Relaxed structures from a DFT study of gaseous NtBu; name: tert-butylnitrene

They can include metastable forms and fragments. An ion may have rearranged or come apart. Learned potentials proposed many of the starting structures.

The neutral form of the molecule with SMILES CC(C)(C)[N] (4 C, 9 H and 1 N atoms, triplet), relaxed in ωB97X-D3(BJ):
14
pbc="F F F"
C -1.398 -0.23 -0.38
C 0.1 0.133 -0.354
C 0.955 -1.112 -0.045
C 0.372 1.248 0.674
N 0.466 0.618 -1.65
H -1.71 -0.608 0.607
H -1.597 -1.009 -1.131
H -2.008 0.653 -0.624
H 2.026 -0.859 -0.051
H 0.78 -1.9 -0.793
H 0.696 -1.509 0.949
H -0.22 2.146 0.44
H 0.1 0.903 1.684
H 1.437 1.525 0.675

The cation of the molecule with SMILES CC(C)(C)[N] (4 C, 9 H and 1 N atoms, charge +1, doublet), relaxed in ωB97X-D3(BJ):
14
pbc="F F F"
C -1.281 -0.327 -0.828
C -0.002 -0.412 -0.025
C 0.596 -1.763 0.275
C 0.677 2.028 0.544
N 0.555 0.625 0.387
H -2.056 -0.899 -0.295
H -1.105 -0.811 -1.801
H -1.618 0.706 -0.98
H 1.519 -1.685 0.861
H 0.797 -2.271 -0.681
H -0.152 -2.356 0.824
H 1.614 2.374 0.083
H -0.181 2.5 0.023
H 0.637 2.289 1.612

The anion of the molecule with SMILES CC(C)(C)[N] (4 C, 9 H and 1 N atoms, charge -1, doublet), relaxed in ωB97X-D3(BJ):
14
pbc="F F F"
C -1.39 -0.239 -0.358
C 0.114 0.159 -0.415
C 0.953 -1.089 -0.057
C 0.353 1.228 0.698
N 0.512 0.594 -1.713
H -1.725 -0.562 0.651
H -1.577 -1.052 -1.079
H -2.006 0.624 -0.665
H 2.026 -0.835 -0.092
H 0.769 -1.886 -0.797
H 0.713 -1.476 0.954
H -0.204 2.146 0.441
H 0.038 0.9 1.712
H 1.424 1.489 0.721
